Relaxed structures from a DFT study of perovskite SrZrO3; (110) film at 0% biaxial strain

They can include metastable forms, forms that only their symmetry keeps from distorting, and reference structures, such as a clean host or a free molecule. Many lattices were held, and may come from another functional. Learned potentials proposed many of the starting structures, and made any amorphous part.

A crystal, started in the perovskite structure (SrZrO3), loosely relaxed in PBEsol while clamped as a (110) film:
{"group": "Pnma", "cell": {"a": 5.783, "b": 8.179, "c": 5.772}, "sites": [["O", "4c", 0.0196, 0.25, 0.5767], ["O", "8d", 0.2131, 0.0406, 0.2132], ["Sr", "4c", 0.0313, 0.75, 0.9933], ["Zr", "4b", 0, 0, 0.5]]}

A crystal, started in the perovskite structure (SrZrO3), loosely relaxed in PBEsol while clamped as a (110) film:
{"group": "Pnma", "cell": {"a": 5.804, "b": 8.179, "c": 5.783}, "sites": [["O", "4c", 0.0197, 0.75, 0.0769], ["O", "8d", 0.2142, 0.5407, 0.7143], ["Sr", "4c", 0.0313, 0.25, 0.4931], ["Zr", "4a", 0, 0, 0]]}

A crystal, started in the perovskite structure (SrZrO3), relaxed in PBEsol while clamped as a (110) film:
{"group": "P-1", "cell": {"a": 5.774, "b": 5.8, "c": 8.166, "alpha": 90.17, "beta": 90.2, "gamma": 90.07}, "sites": [["O", "2i", 0.0775, 0.0203, 0.2501], ["O", "2i", 0.2138, 0.286, 0.9587], ["O", "2i", 0.2142, 0.2861, 0.5413], ["O", "2i", 0.2858, 0.7859, 0.5409], ["O", "2i", 0.2861, 0.7862, 0.9592], ["O", "2i", 0.4224, 0.5196, 0.2499], ["Sr", "2i", 0.0072, 0.5318, 0.7498], ["Sr", "2i", 0.4929, 0.0318, 0.7503], ["Zr", "1a", 0, 0, 0], ["Zr", "1b", 0, 0, 0.5], ["Zr", "1e", 0.5, 0.5, 0], ["Zr", "1h", 0.5, 0.5, 0.5]]}

A crystal, started in the perovskite structure (SrZrO3), relaxed in r2SCAN+rVV10 while clamped as a (110) film:
{"group": "P-1", "cell": {"a": 5.791, "b": 5.811, "c": 8.19, "alpha": 90.13, "beta": 90.15, "gamma": 90.05}, "sites": [["O", "2i", 0.0753, 0.0186, 0.2501], ["O", "2i", 0.214, 0.2859, 0.9601], ["O", "2i", 0.2143, 0.2859, 0.5398], ["O", "2i", 0.2857, 0.7857, 0.5395], ["O", "2i", 0.286, 0.786, 0.9605], ["O", "2i", 0.4247, 0.518, 0.2499], ["Sr", "2i", 0.0064, 0.5299, 0.7498], ["Sr", "2i", 0.4937, 0.03, 0.7502], ["Zr", "1a", 0, 0, 0], ["Zr", "1b", 0, 0, 0.5], ["Zr", "1e", 0.5, 0.5, 0], ["Zr", "1h", 0.5, 0.5, 0.5]]}

A crystal, started in the perovskite structure (SrZrO3), relaxed in LDA while clamped as a (110) film:
{"group": "P-1", "cell": {"a": 5.725, "b": 5.753, "c": 8.095, "alpha": 90.18, "beta": 90.22, "gamma": 90.08}, "sites": [["O", "2i", 0.0803, 0.0218, 0.2502], ["O", "2i", 0.2125, 0.2873, 0.9571], ["O", "2i", 0.2129, 0.2874, 0.5429], ["O", "2i", 0.2871, 0.7871, 0.5425], ["O", "2i", 0.2875, 0.7876, 0.9577], ["O", "2i", 0.4196, 0.521, 0.2499], ["Sr", "2i", 0.0078, 0.534, 0.7498], ["Sr", "2i", 0.4923, 0.0341, 0.7503], ["Zr", "1a", 0, 0, 0], ["Zr", "1b", 0, 0, 0.5], ["Zr", "1e", 0.5, 0.5, 0], ["Zr", "1h", 0.5, 0.5, 0.5]]}
